Relaxed structures: amorphous Ge42As15Sb12Se31

A learned potential made each cell by melting and quenching, and DFT then relaxed it at 0 K.

A cell of the glass, with its volume free (As14Ge41Sb12Se30), relaxed in r2SCAN+rVV10:
97
Lattice="13.6561 0 0 0 13.6561 0 0 0 13.6561" pbc="T T T"
As 5.396 9.493 0.278
Se 10.648 2.059 0.499
Se 8.364 12.439 0.491
Ge 8.987 3.709 0.919
Ge 12.064 5.795 0.92
As 5.667 1.654 1.004
Se 2.409 7.211 1.207
Sb 9.109 10.087 1.35
Ge 1.162 11.25 1.258
Ge 1.477 0.08 1.584
Sb 12.425 10.065 1.611
As 9.748 5.874 1.776
Ge 5.252 13.141 2.045
Se 6.259 6.164 2.059
Ge 7.654 2.157 2.355
Se 13.428 1.491 2.478
Ge 4.275 7.329 2.7
Ge 5.038 9.66 2.727
Se 3.292 3.265 2.87
As 9.131 0.298 3.146
Ge 13.022 5.426 3.168
As 3.199 13.433 3.339
Ge 0.939 3.477 3.384
Sb 2.664 10.802 3.421
Sb 13.483 8.089 3.724
Sb 7.545 9.986 3.738
Ge 7.075 12.635 3.727
Se 6.745 3.378 4.237
Ge 10.606 5.344 4.192
Se 10.937 7.875 4.218
Se 13.037 11.715 4.397
Se 3.068 6.588 4.663
As 9.906 1.618 5.107
Sb 3.73 3.351 5.447
Sb 10.795 11.109 5.546
Ge 13.187 0.355 5.57
Se 1.088 3.377 5.766
As 4.812 9.965 5.916
Ge 6.294 13.648 5.869
Ge 7.696 2.002 5.98
Se 6.346 6.112 6.073
Sb 3.72 0.532 6.262
Ge 4.51 7.588 6.275
Sb 0.853 9.062 6.372
Sb 10.821 13.59 6.98
Se 8.587 8.919 7.061
Ge 2.808 10.897 7.195
Ge 1.212 6.58 7.328
Ge 12.175 9.741 7.518
Ge 6.606 10.174 7.576
Se 12.108 2.989 7.75
Se 7.302 12.447 7.702
Se 0.784 13.283 7.693
Ge 7.676 6.88 7.881
Se 9.216 5.09 8.105
Ge 7.699 3.192 8.18
Se 11.358 7.643 8.343
Se 3.451 7.084 8.413
Ge 4.152 1.52 8.765
Ge 0.144 1.592 8.795
As 5.51 3.64 9.267
Ge 13.462 7.082 9.31
Ge 3.439 9.486 9.278
Se 2.151 2.825 9.406
Se 12.856 10.897 9.577
Se 8.849 1.669 9.659
Ge 5.879 9.493 9.802
Ge 10.992 2.706 9.901
Se 6.618 7.186 9.98
As 4.142 12.972 10.01
As 13.483 4.785 10.165
Se 9.25 11.524 10.231
Se 12.458 0.998 10.72
As 11.267 4.741 11.242
Ge 3.438 5.606 11.2
Ge 11.164 10.464 11.197
Sb 1.88 13.455 11.355
Ge 2.412 9.235 11.52
Ge 7.329 10.682 11.472
Ge 6.209 3.146 11.598
Ge 0.438 7.814 11.578
Ge 5.889 12.742 11.739
Se 10.507 8.315 11.982
As 1.148 5.491 12.154
Se 8.11 4.517 12.381
Ge 9.908 13.433 12.456
As 7.029 1.073 12.674
Ge 2.306 11.287 12.779
Se 4.424 4.129 12.924
Ge 3.802 7.739 12.907
Se 11.967 11.877 12.998
Ge 7.722 8.739 13.102
Sb 12.662 3.548 13.206
Ge 6.129 6.245 13.228
Se 2.5 1.279 13.401
Ge 12.465 8.024 13.42
As 4.612 11.776 13.603

A cell of the glass, with its volume free (As16Ge43Sb12Se32), relaxed in r2SCAN+rVV10:
103
Lattice="14.0988 0 0 0 14.0988 0 0 0 14.0988" pbc="T T T"
Se 1.329 11.442 0.135
Ge 6.942 1.145 0.173
Sb 10.352 3.891 0.244
Se 3.331 3.329 0.322
Ge 12.175 8.646 0.409
Ge 4.485 6.883 0.576
Ge 9.335 11.882 0.652
Se 6.631 5.275 1.008
Sb 11.532 13.663 1.027
Se 0.219 1.258 1.051
Ge 5.553 3.035 1.296
As 1.975 7.982 1.436
Ge 0.139 9.632 1.379
Ge 0.466 6.054 1.456
Se 8.528 8.052 1.527
Ge 10.257 9.738 1.519
As 7.001 11.566 1.554
Ge 3.813 0.512 1.687
Se 12.301 6.685 1.824
Se 8.796 2.607 1.944
Ge 1.451 13.334 1.962
As 6.215 13.812 2.181
Se 3.865 10.48 2.868
Ge 10.529 1.243 2.975
Ge 13.357 12.568 2.957
Ge 0.091 2.483 3.105
Se 1.251 4.591 3.17
Se 11.942 3.177 3.411
As 13.614 10.232 3.738
Se 4.524 6.635 3.83
Ge 11.161 9.801 3.785
Ge 6.152 10.512 3.765
Ge 5.847 3.003 3.89
Se 9.741 5.777 3.995
Sb 2.657 8.445 4.003
As 6.698 0.52 4.437
Ge 6.306 8.055 4.637
Se 3.68 2.824 4.871
As 0.959 1.094 4.951
Ge 10.928 7.64 4.975
As 12.924 13.928 4.975
Sb 9.562 11.417 5.082
Sb 9.29 0.48 5.26
Ge 8.004 6.389 5.518
Ge 5.652 12.435 5.587
Se 13.159 6.995 5.662
Ge 6.769 4.292 5.91
Se 3.215 12.363 6.034
Sb 13.832 11.898 6.431
As 0.278 2.919 6.583
Se 5.361 9.12 6.639
Ge 8.677 2.915 6.66
As 9.248 8.157 6.769
As 12.097 2.04 6.94
Se 2.946 5.969 6.944
Ge 4.484 3.795 6.988
Ge 11.196 11.577 7.159
Sb 10.798 4.24 7.674
Se 6.354 12.45 7.913
Ge 4.683 7.373 8.005
Ge 12.921 7.351 7.988
Ge 4.039 12.932 8.229
Ge 1.266 1.731 8.491
Se 7.606 1.715 8.465
Sb 3.932 1.462 8.636
As 0.159 13.612 8.612
Se 6.533 6.092 8.702
As 10.565 7.481 8.709
Se 10.265 13.231 8.663
As 13.817 9.515 8.861
Ge 11.349 9.846 8.932
Ge 12.078 0.612 8.982
Ge 2.221 5.942 9.266
Se 13.967 5.551 9.358
Se 3.206 8.089 9.772
Se 3.285 11.643 10.161
As 10.576 3.967 10.32
Ge 8.572 2.54 10.449
Ge 1.309 12.837 10.655
Sb 0.479 2.92 10.794
As 3.492 4.447 10.77
Ge 12.035 2.077 10.944
Ge 5.73 5.775 11.025
Sb 0.342 8.71 11.348
Ge 10.741 10.203 11.303
Sb 4.044 1.819 11.63
As 6.687 3.495 11.68
Se 6.678 11.623 11.685
Se 9.053 0.598 11.806
Se 8.583 6.728 11.985
Sb 11.816 7.823 12.04
Se 1.539 0.759 12.058
Ge 0.098 11.267 12.103
Se 11.996 12.103 12.166
Ge 8.664 10.765 12.595
Se 5.455 8.52 13.026
Ge 10.892 1.51 13.088
Ge 3.006 5.367 13.078
Ge 8.084 4.71 13.247
Se 0.555 5.323 13.288
Ge 7.822 8.535 13.384
Se 4.597 13.902 13.563
Ge 5.19 11.197 13.66

A cell of the glass, with its volume free (As14Ge41Sb12Se30), relaxed in r2SCAN+rVV10:
97
Lattice="13.684 0 0 0 13.684 0 0 0 13.684" pbc="T T T"
Ge 8.967 2.717 0.31
Se 3.57 8.251 0.419
Se 8.12 12.56 0.432
Sb 9.223 9.014 0.617
Ge 5.421 9.747 0.755
Ge 11.486 13 1.002
Ge 6.096 0.215 1.216
Ge 11.611 3.774 1.207
Ge 1.424 11.339 1.542
Ge 8.824 6.654 1.751
Se 12.814 5.859 2.034
Se 0.114 13.459 1.995
Sb 0.519 8.77 2.165
Sb 5.693 4.055 2.542
Se 11.748 9.534 2.632
Sb 9.466 12.176 2.635
Ge 8.165 2.885 2.709
Se 3.351 11.988 2.832
Ge 6.692 6.508 2.895
Ge 5.616 8.795 3.033
Se 11.604 2.196 3.199
Ge 10.765 6.252 3.226
Se 3.14 6.201 3.467
Se 6.017 13.421 3.628
Ge 8.232 0.595 3.78
Ge 10.092 3.934 3.922
Se 0.78 3.542 3.955
Se 7.213 9.904 4.374
Ge 0.133 13.353 4.481
Se 11.327 8.193 4.564
Ge 3.684 8.282 4.552
Ge 1.478 9.414 4.629
Ge 1.986 11.748 4.743
Se 11.793 12.178 4.981
Se 7.498 6.15 5.133
Ge 2.482 4.667 5.171
Ge 0.49 1.879 5.601
As 4.129 2.972 5.778
Ge 6.903 8.266 6.07
Ge 8.616 0.172 6.196
As 10.24 3.548 6.354
Se 3.351 12.037 6.64
Se 0.374 9.337 6.75
As 4.576 8.48 6.839
Ge 12.099 2.018 6.961
Se 6.762 12.482 7.009
As 1.567 5.875 7.086
As 2.433 1.865 7.218
Sb 11.01 13.253 7.233
As 5.467 4.433 7.255
Se 11.847 6.891 7.293
Sb 8.097 2.442 7.365
As 8.78 8.525 7.649
Ge 3.913 6.297 7.784
Ge 10.366 5.307 8.088
Se 0.243 13.232 8.219
Se 8.165 6.296 8.398
Sb 1.711 10.995 8.356
Ge 1.536 3.821 8.508
Ge 12.95 2.776 9.186
As 5.326 2.977 9.262
Se 11.558 10.397 9.433
Ge 12.269 7.964 9.546
Sb 7.458 12.226 9.497
Se 7.612 9.563 9.576
Ge 9.326 2.475 9.804
As 1.449 7.319 9.882
Se 3.738 13.382 9.857
As 11.109 4.17 10.124
Ge 3.361 4.156 10.237
As 3.854 6.598 10.228
Ge 13.182 0.476 10.395
Se 4.305 9.745 10.569
Ge 7.268 3.594 10.709
Sb 10.383 0.15 10.843
Se 10.107 7.463 10.797
Sb 2.136 1.336 11.053
Ge 9.713 9.93 11.214
Ge 13.305 11.21 11.164
Ge 5.188 11.934 11.156
Ge 0.132 6.077 11.73
As 0.554 8.733 11.759
As 7.145 5.712 11.982
Ge 2.711 9.615 12.37
Sb 6.745 1.855 12.654
Ge 3.385 4.001 12.72
Se 6.97 8.652 12.97
As 2.352 11.928 13.041
Sb 11.192 6.986 13.148
Ge 10.893 1.256 13.217
Se 12.906 2.572 13.212
Se 12.055 11.021 13.356
Se 2.916 1.723 13.464
Ge 5.754 4.194 13.511
Ge 9.108 5.172 13.468
Se 1.673 5.446 13.546
Ge 4.78 12.083 13.677

A cell of the glass, with its volume free (As16Ge43Sb12Se32), relaxed in r2SCAN+rVV10:
103
Lattice="14.0185 0 0 0 14.0185 0 0 0 14.0185" pbc="T T T"
Sb 6.221 5.419 0.047
Ge 8.881 8.696 0.188
Se 6.835 1.281 0.272
Se 9.478 12.456 0.388
As 0.706 1.352 0.583
Ge 12.514 0.332 0.696
Ge 6.546 9.544 0.706
Se 1.062 11.629 0.673
Ge 12.651 11.911 0.684
Se 10.451 5.194 1.332
Sb 5.088 7.562 1.762
Se 3.713 0.091 1.905
Se 10.617 8.608 1.888
Ge 0.721 4.672 2.099
Sb 6.506 11.836 2.059
Se 10.98 1.348 2.161
Se 3.086 4.29 2.344
Se 0.669 7.06 2.28
Ge 9.075 13.717 2.462
Ge 11.617 10.652 2.558
Ge 1.495 1.145 2.909
Se 6.811 4.493 3.227
Ge 7.419 2.038 3.319
Ge 4.971 1.42 3.579
Se 0.46 13.138 3.59
Se 13.364 3.679 3.796
Sb 8.956 5.917 3.849
Ge 12.658 7.195 3.839
Sb 8.045 10.163 3.787
Se 13.428 9.679 3.88
Ge 4.571 11.352 4.046
Se 10.148 11.847 4.071
Ge 2.956 2.748 4.191
Ge 2.21 6.912 4.61
Ge 5.286 5.391 5.231
Se 4.669 13.619 5.165
Se 2.824 9.215 5.305
Se 7.057 7.273 5.396
As 7.761 2.038 5.818
Sb 10.311 3.731 5.759
Se 10.363 8.331 5.926
Ge 0.187 4.477 5.95
Se 0.071 6.927 5.952
Sb 6.255 10.345 6.04
Ge 13.842 13.374 5.963
Ge 13.383 10.855 6.114
Sb 11.271 0.377 6.254
Ge 2.437 3.521 6.539
Ge 6.388 0.271 6.778
As 6.627 3.964 6.885
Se 1.206 1.385 6.954
Ge 1.48 9.951 7.16
Ge 8.65 7.275 7.256
Ge 11.375 10.026 7.314
Ge 7.572 12.22 7.354
As 12.347 4.345 7.522
Se 3.562 6.455 7.466
As 10.111 12.233 7.511
Ge 8.808 4.859 7.632
Se 2.84 11.896 7.743
Sb 12.864 1.856 8.333
Sb 4.714 0.754 8.83
Ge 5.391 3.264 8.908
As 4.048 8.332 9.023
As 8.825 0.978 9.146
Se 8.064 8.695 9.073
Se 13.308 12.477 9.118
Ge 3.494 4.778 9.235
As 1.594 8.44 9.208
As 12.088 8.678 9.26
Ge 1.649 12.449 9.716
As 7.256 11.9 9.804
Ge 9.008 4.404 10.031
Se 1.461 3.833 10.072
Sb 9.785 12.735 10.136
As 10.438 2.477 10.17
Ge 9.989 8.349 10.543
Ge 6.785 0.238 10.554
Ge 13.006 10.562 10.573
Ge 2.951 1.983 10.799
Ge 4.185 6.545 10.779
As 1.413 10.243 10.868
Sb 6.748 3.733 11.147
Ge 9.902 6.085 11.553
As 6.456 6.417 11.591
As 1.74 13.964 11.692
Se 12.155 5.424 11.9
Se 12.175 0.584 12.349
As 9.634 10.068 12.295
Se 3.943 13.122 12.339
Se 2.571 6.582 12.506
Ge 10.208 1.989 12.605
Se 5.308 9.614 12.566
Ge 8.406 0.079 12.768
Ge 12.01 10.434 12.815
Se 3.512 2.911 13.042
Se 13.376 8.471 13.235
Ge 1.406 9.696 13.401
Ge 11.651 3.831 13.664
Ge 3.571 8.401 13.719
Ge 4.548 0.933 13.761
Ge 8.832 6.204 13.846
As 0.146 3.669 13.955

A cell of the glass, with its volume free (As14Ge41Sb12Se30), relaxed in r2SCAN+rVV10:
97
Lattice="13.6267 0 0 0 13.6267 0 0 0 13.6267" pbc="T T T"
Se 9.488 6.782 0.072
Ge 6.039 9.586 0.159
Ge 2.146 9.315 0.591
Sb 8.384 10.926 0.565
Ge 11.738 6.143 0.745
Ge 4.051 10.957 0.733
Se 8.085 4.069 0.884
Se 3.254 1.657 1.026
Sb 12.144 3.515 0.98
Ge 5.957 2.789 1.209
Sb 5.062 7.33 1.218
Se 12.077 10.426 1.577
As 6.82 0.498 1.692
Ge 9.275 0.487 1.716
Se 1.472 7.385 2.023
Ge 6.886 5.701 2.167
Ge 12.492 7.595 2.722
Sb 10.031 2.822 2.802
Sb 4.279 12.606 2.856
Se 5.239 4.178 3.122
Ge 8.143 10.391 3.237
Se 1.962 11.049 3.455
Ge 4.627 8.454 3.621
As 9.483 8.306 3.68
Sb 13.047 11.633 3.76
Se 12.057 1.51 3.852
Ge 5.75 10.641 4.012
Se 1.631 4.12 4.068
Se 11.894 5.526 4.202
Ge 7.778 6.679 4.222
Se 9.791 11.896 4.156
Ge 2.177 8.4 4.264
Ge 3.092 2.296 5.038
As 12.913 9.317 5.219
Ge 13.128 3.131 5.279
Se 8.546 4.661 5.325
Se 1.058 0.847 5.427
Ge 2.148 6.096 5.459
Se 5.865 7.441 5.541
Se 8.763 1.599 5.737
Sb 6.384 3.073 5.995
Sb 10.398 9.004 6.085
Ge 4.492 5.398 6.34
Ge 11.664 6.583 6.358
Ge 5.348 10.882 6.455
Sb 8.923 12.791 6.529
As 1.836 11.651 6.907
Se 3.29 9.764 7.159
Se 5.242 13.168 7.196
Se 11.428 13.208 7.205
Ge 0.372 6.366 7.295
Ge 9.805 5.217 7.402
Ge 13.523 10.18 7.44
Se 3.108 2.851 7.598
Ge 1.259 1.318 7.755
Se 6.86 10.089 8.148
As 12.815 2.657 8.439
Se 8.395 6.792 8.519
Se 6.926 3.165 8.648
Se 4.501 6.398 8.591
Sb 9.879 2.894 8.718
As 0.66 8.302 8.847
Ge 11.839 11.469 8.858
As 1.98 12.982 9.041
Ge 0.15 4.78 9.142
Ge 6.571 5.442 9.331
Ge 6.078 12.094 9.267
As 11.911 8.206 9.631
As 8.191 13.326 9.658
Sb 2.62 4.204 10.088
As 4.065 11.079 10.344
Ge 13.445 12.791 10.297
Ge 9.754 11.52 10.364
Ge 12.085 5.826 10.57
Ge 12.874 1.594 10.667
Se 8.784 9.395 10.873
Se 4.735 2.037 10.97
As 10.051 4.442 10.956
Se 1.551 2.016 11.276
Sb 5.233 8.885 11.328
As 7.781 1.086 11.628
Se 6.801 5.355 11.687
Se 2.668 8.475 11.965
Ge 12.347 8.714 12.063
Ge 11.26 2.677 12.224
Se 10.881 12.359 12.295
Ge 3.096 12.123 12.353
Ge 5.161 3.787 12.588
As 13.322 6.527 12.577
As 0.683 12.556 12.624
Se 3.114 5.092 12.743
Ge 4.331 0.507 12.795
Ge 9.794 0.827 12.923
Ge 10.009 9.023 13.026
Ge 6.568 13.095 13.105
Ge 0.065 10.344 13.393
Ge 1.595 3.23 13.605

A cell of the glass, with its volume free (As16Ge43Sb12Se32), relaxed in r2SCAN+rVV10:
103
Lattice="14.0017 0 0 0 14.0017 0 0 0 14.0017" pbc="T T T"
Ge 8.831 0.762 0.126
Sb 7.981 11.334 0.171
Ge 2.689 1.928 0.359
Ge 12.257 11.051 0.443
Se 11.628 2.91 0.542
Ge 2.169 10.849 0.739
As 13.736 0.084 0.972
Ge 12.397 5.203 0.959
Ge 5.764 9.887 0.98
Se 4.295 3.485 1.131
Se 6.204 7.561 1.25
Sb 12.771 8.572 1.309
Ge 2.305 6.595 1.526
Se 5.617 13.91 1.601
Ge 1.321 8.835 1.873
Ge 0.643 4.679 2.206
As 1.841 0.512 2.256
Ge 8.051 2.253 2.309
As 12.534 12.466 2.445
As 10.377 13.63 2.363
As 10.492 5.897 2.48
Ge 5.57 2.122 2.637
Ge 2.925 12.183 2.664
Ge 4.396 7.114 2.826
Sb 8.984 11.443 2.855
Ge 5.055 10.989 3.236
Ge 9.728 3.761 3.491
Ge 6.766 12.838 3.546
Ge 7.665 6.087 3.574
Se 12.023 9.144 3.754
As 1.771 2.425 3.946
Se 5.259 5.25 4.016
As 11.651 2.338 4.063
Ge 11.901 6.822 4.277
Se 1.2 11.68 4.275
Ge 7.928 0.931 4.451
Se 0.043 5.761 4.485
Se 7.851 8.482 4.476
Sb 1.423 9.127 4.531
Ge 4.101 1.961 4.725
Sb 4.347 8.959 4.813
Sb 10.433 0.163 4.992
As 4.132 13.56 5.345
Se 8.754 4.747 5.485
Ge 0.511 2.092 6.118
Ge 9.302 8.453 6.321
Sb 12.207 3.44 6.41
Se 7.206 11.813 6.408
As 11.046 6.75 6.58
As 7.334 1.758 6.704
Ge 5.228 3.057 6.678
Se 10.463 10.553 6.702
Se 0.165 13.855 6.867
Ge 5.955 13.773 6.98
Sb 5.822 5.642 7.121
Ge 2.464 13.197 7.17
Se 1.655 3.627 7.555
Sb 12.8 8.523 7.741
Se 2.549 10.879 7.692
Se 10.532 2.043 7.997
Ge 9 12.082 7.995
Se 7.862 8.263 8.231
Ge 3.563 2.488 8.426
Sb 11.289 13.627 8.416
Sb 4.813 10.795 9.07
Ge 7.487 4.93 9.208
Se 13.492 6.396 9.249
Ge 3.089 0.26 9.252
As 9.916 5.366 9.31
As 5.394 13.412 9.309
Ge 4.35 5.828 9.485
Se 3.053 7.804 9.844
Se 7.324 2.659 9.925
Ge 9.435 7.687 9.94
As 11.421 9.168 9.987
As 8.059 11.056 10.07
Se 3.401 3.796 10.469
Se 12.951 3.313 10.578
Se 6.175 5.94 11.106
Se 11.173 13.366 11.073
Ge 1.541 0.45 11.24
Ge 12.826 7.513 11.215
Ge 10.199 11.204 11.157
Ge 10.873 4.2 11.307
Se 0.89 12.098 11.269
Ge 4.179 11.824 11.515
Se 8.163 8.255 11.838
Ge 6.683 12.311 11.852
Sb 5.899 3.348 11.978
Se 7.291 0.594 12.194
Ge 2.804 8.119 12.229
Ge 13.448 1.745 12.446
Se 0.425 8.795 12.417
Se 3.479 0.34 12.794
As 11.451 6.132 12.758
Ge 9.673 2.973 13.105
Ge 3.961 10.122 13.246
Se 3.16 6.074 13.299
As 10.203 10.07 13.345
Se 1.08 3.353 13.414
Ge 0.354 12.041 13.596
Se 8.106 4.697 13.747
Ge 9.264 7.063 13.771
